Relaxed surfaces of Ga5In3Hg4S16 (I-4)

Miller indices refer to the conventional cell with roughly a = 8.0 Å, c = 20.8 Å. A slab's termination, or an adsorbate's site, needn't be the most stable one. Unless it was free, the lattice is the bulk crystal's, which may come from another functional.

A (100) slab (15 Ga, 12 Hg, 9 In and 48 S atoms), relaxed in r2SCAN+rVV10:
84
Lattice="8.0083 0 0 0 20.7356 0 0 0 26.6904" pbc="T T F"
S 3.856 17.534 6.876
S 0.029 16.891 7.345
S 3.928 1.387 7.394
S 7.959 1.785 7.391
Ga 5.885 2.21 7.661
Ga 1.939 17.753 7.856
S 5.85 4.504 8.283
Hg 4.654 15.793 8.262
S 2.411 9.255 8.47
Hg 7.937 20.677 9.023
S 5.859 14.043 9.248
S 1.991 14.101 9.259
In 7.872 15.379 9.292
In 3.954 20.588 9.336
S 1.934 3.568 9.392
S 6.039 9.093 9.385
S 5.973 19.207 9.401
S 1.917 19.255 9.587
In 7.789 4.637 9.716
Hg 3.894 5.013 9.739
Ga 4.049 10.066 9.669
Hg 0.811 10.419 9.723
S 7.981 6.604 11.16
S 3.957 11.709 11.17
Ga 2.043 13.16 11.229
S 4.079 1.467 11.3
Ga 6.07 7.892 11.28
S 7.968 11.94 11.328
S 0.043 16.941 11.286
S 4.109 17.05 11.333
S 4.01 6.841 11.378
Ga 6.088 18.067 11.407
S 0.044 1.465 11.476
Ga 2.067 2.413 11.467
Ga 0 0.098 13.345
S 2.087 3.797 13.348
S 5.922 3.797 13.343
Hg 0 5.224 13.345
In 4.004 5.327 13.345
S 6.114 8.891 13.324
In 0 10.512 13.345
Hg 4.004 10.458 13.345
S 2.126 13.994 13.303
Hg 0 15.507 13.345
In 4.004 15.691 13.345
S 6.235 19.393 13.333
Hg 4.004 20.487 13.345
S 1.894 8.891 13.367
S 5.883 13.994 13.388
S 1.773 19.393 13.358
S 7.964 1.465 15.214
Ga 5.941 2.413 15.224
S 3.998 6.841 15.312
Ga 1.921 18.067 15.283
S 3.929 1.467 15.39
Ga 1.939 7.892 15.411
S 0.04 11.94 15.363
S 7.965 16.941 15.405
S 3.899 17.05 15.357
S 0.027 6.604 15.53
S 4.051 11.709 15.521
Ga 5.965 13.16 15.461
In 0.219 4.637 16.974
Hg 4.114 5.013 16.952
Ga 3.959 10.066 17.021
Hg 7.198 10.419 16.968
S 6.092 19.255 17.104
S 6.074 3.568 17.298
S 1.969 9.093 17.306
S 2.035 19.207 17.289
S 2.15 14.043 17.443
S 6.017 14.101 17.432
In 0.137 15.379 17.399
In 4.054 20.588 17.354
Hg 0.071 20.677 17.668
S 5.598 9.255 18.22
S 2.158 4.504 18.407
Hg 3.355 15.793 18.429
Ga 6.069 17.753 18.834
Ga 2.123 2.21 19.03
S 4.081 1.387 19.296
S 0.049 1.785 19.299
S 7.979 16.891 19.346
S 4.153 17.534 19.814

A (110) slab (10 Ga, 8 Hg, 6 In and 32 S atoms), relaxed in r2SCAN+rVV10 with the first 20 atoms held:
56
Lattice="11.3254 0 0 -5.6627 10.3678 0 0 0 25.8038" pbc="T T F"
In 0 0 11.526
Ga 5.663 0 11.526
Ga 2.901 2.556 11.497
Hg 0 5.077 11.526
Hg 5.663 5.291 11.526
Ga 8.425 2.556 11.554
S 4.356 1.378 12.811
S 1.285 8.99 12.833
S 9.925 1.498 12.903
S -1.446 6.649 12.937
S -4.285 8.87 12.926
S 1.516 3.626 12.969
S 7.075 3.719 12.971
S 4.219 6.741 13.042
Ga -0.029 7.812 14.288
Hg 2.831 0.034 14.357
In -2.831 5.184 14.357
In 2.831 5.184 14.357
Ga 5.691 7.812 14.426
Hg 2.831 10.334 14.357
S 4.416 6.513 7.147
S 0.999 9.343 7.109
S -4.545 9.353 7.103
S -1.304 6.55 7.21
Ga 5.708 7.891 8.345
Ga 0.002 7.893 8.435
Hg -2.958 9.737 8.809
Hg 2.623 9.689 8.77
In -2.49 5.603 9.009
In 3.197 5.653 8.978
S -1.537 3.613 10.034
S 4.239 3.717 10.041
S 1.302 6.689 10.003
S 7.014 6.797 9.999
S 1.476 1.434 10.149
S 4.393 8.787 10.1
S -1.201 8.899 10.225
S 7.029 1.313 10.263
S -1.486 3.597 15.685
S 1.351 6.654 15.67
S 4.069 3.545 15.776
S 7.012 6.568 15.769
S -1.365 8.865 15.829
S 7.188 1.535 15.881
S 4.393 8.999 15.907
S 1.453 1.447 15.973
Ga 11.023 0.434 16.824
In 5.304 0.45 16.89
Hg 5.876 4.381 17.131
Hg 0.2 4.54 17.104
Ga 8.591 2.617 17.43
Ga 2.782 2.653 17.563
S 9.974 1.237 18.541
S 4.111 1.298 18.744
S 7.567 4.06 18.744
S 1.806 4.196 18.79

A (114) slab (15 Ga, 12 Hg, 9 In and 48 S atoms), relaxed in r2SCAN+rVV10 with the first 28 atoms held:
84
Lattice="11.3254 0 0 5.6627 15.3544 0 0 0 24.334" pbc="T T F"
S 7.179 1.384 10.994
S 7.041 9.134 11.009
S 12.611 9.283 11.034
S 1.412 1.445 11.064
Hg 5.663 3.428 11.089
Ga 11.297 7.414 11.147
Hg 11.325 3.573 11.247
Ga 5.691 7.312 11.241
In 5.663 11.178 11.168
Ga 11.325 11.178 11.168
S 7.108 5.531 11.295
S 12.769 5.67 11.293
S 12.633 13.056 11.316
S 7.063 13.205 11.342
S 9.948 7.022 12.941
S 15.472 14.691 12.868
S 9.914 14.755 12.935
Ga 8.563 12.925 13.034
In 2.831 1.412 13.08
In 8.494 1.412 13.08
S 4.378 7.035 13.093
Hg 8.494 9.112 13.104
Hg 14.157 9.066 13.055
S 10.018 11.16 13.052
Ga 14.088 12.882 13.073
S 4.217 3.448 13.201
S 4.263 11.173 13.203
S 9.882 3.434 13.34
S 12.287 9.979 6.281
S 7.039 10.102 6.501
Hg 12.194 7.783 7.17
Hg 6.729 7.871 7.222
S 12.571 13.363 7.243
S 7.375 1.897 7.311
S 12.742 5.525 7.263
S 7.01 5.57 7.295
S 6.896 13.48 7.285
S 1.436 1.747 7.389
Ga 11.548 11.414 7.671
Ga 5.921 11.491 7.672
Ga 0.316 0.029 8.064
In 6.002 0.156 8.084
S 4.171 3.569 9.038
S 9.957 3.64 9.107
S 4.255 11.11 9.078
Ga 2.707 1.896 9.243
Ga 8.559 1.92 9.217
In 2.848 5.722 9.201
In 8.497 5.688 9.205
S 9.998 7.632 9.327
S 10.009 11.115 9.258
Hg 8.62 13.219 9.335
Hg 14.215 13.242 9.316
S 15.593 15.339 9.435
S 4.137 0.05 9.549
S 4.354 7.629 9.459
S 12.593 4.988 14.741
S 6.899 5.139 14.713
S 7.219 12.586 14.798
S 12.835 12.693 14.925
Ga 5.623 3.191 15.012
Ga 5.641 7.027 15.001
In 11.26 7.041 15.042
S 1.417 1.334 15.104
S 7.054 1.414 15.067
Ga 11.289 3.087 15.134
S 6.873 8.988 15.128
Hg 16.634 14.77 15.116
S 12.664 9.096 15.205
Hg 10.926 14.89 15.283
Hg 2.968 4.373 16.269
Hg 8.574 4.435 16.27
Ga 8.53 8.828 16.629
Ga 14.424 8.813 16.553
In 14.576 12.502 16.609
In 8.756 12.548 16.671
S 4.269 6.955 16.803
S 4.726 3.062 17.05
S 9.722 7.003 16.967
S 10.274 3.058 17.109
S 16.034 14.197 17.374
S 10.145 14.281 17.465
S 15.092 10.452 17.785
S 9.113 10.486 17.883

A (110) slab (15 Ga, 12 Hg, 9 In and 48 S atoms), relaxed in r2SCAN+rVV10 with the first 36 atoms held:
84
Lattice="11.3254 0 0 -5.6627 10.3678 0 0 0 31.4665" pbc="T T F"
S 4.356 1.378 12.811
S 1.285 8.99 12.833
S 9.925 1.498 12.903
S -1.446 6.649 12.937
S -4.285 8.87 12.926
S 1.516 3.626 12.969
S 7.075 3.719 12.971
S 4.219 6.741 13.042
Ga -0.029 7.812 14.288
Hg 2.831 0.034 14.357
In -2.831 5.184 14.357
In 2.831 5.184 14.357
Ga 5.691 7.812 14.426
Hg 2.831 10.334 14.357
S 4.146 3.626 15.745
S -1.412 3.719 15.743
S 1.443 6.741 15.672
S 7.063 1.498 15.81
S 7.108 6.649 15.776
S -1.378 8.87 15.788
S 1.307 1.378 15.903
S 4.378 8.99 15.881
Ga 0 0 17.188
In 5.663 0 17.188
Ga 2.762 2.556 17.217
Ga 8.563 2.556 17.16
Hg 5.663 5.077 17.188
Hg 0 5.291 17.188
S 10.018 1.378 18.473
S -4.378 8.99 18.495
S 4.263 1.498 18.566
S 7.179 3.626 18.632
S 1.412 3.719 18.634
S 4.217 6.649 18.6
S 1.378 8.87 18.588
S -1.443 6.741 18.705
S -4.547 9.336 7.115
S 0.996 9.324 7.128
S -1.303 6.546 7.235
S 4.401 6.529 7.17
Ga 5.715 7.88 8.379
Ga 0.01 7.874 8.471
Hg 2.669 9.623 8.737
Hg -2.922 9.676 8.782
In -2.496 5.584 9.023
In 3.192 5.641 8.994
S 4.236 3.707 10.047
S 1.298 6.662 10.033
S 7.007 6.769 10.02
S 1.488 1.45 10.09
S -1.559 3.592 10.051
S 4.419 8.811 10.128
S 7.019 1.308 10.218
S -1.191 8.902 10.246
Ga 5.686 0.038 11.516
In 0.05 0.069 11.509
Ga 2.88 2.524 11.479
Ga 8.381 2.498 11.547
Hg -0.008 5.017 11.552
Hg 5.667 5.238 11.56
In -2.848 5.218 20.049
In 2.777 5.259 20.046
Ga 5.679 7.751 19.966
Hg -2.86 10.311 19.971
Hg 2.849 10.334 19.979
Ga 0.056 7.771 20.093
S 4.142 3.622 21.326
S -1.6 3.538 21.42
S 7.027 6.655 21.388
S 1.521 1.51 21.532
S 1.328 6.583 21.496
S 4.314 8.838 21.478
S -1.275 8.999 21.53
S 7.129 1.413 21.603
Ga 5.359 0.421 22.45
In 10.973 0.416 22.549
Hg 0.174 4.306 22.834
Hg 5.824 4.463 22.793
Ga 2.919 2.604 23.066
Ga 8.435 2.62 23.192
S 4.328 1.246 24.171
S 9.777 1.289 24.391
S 1.902 4.037 24.403
S 7.474 4.168 24.432
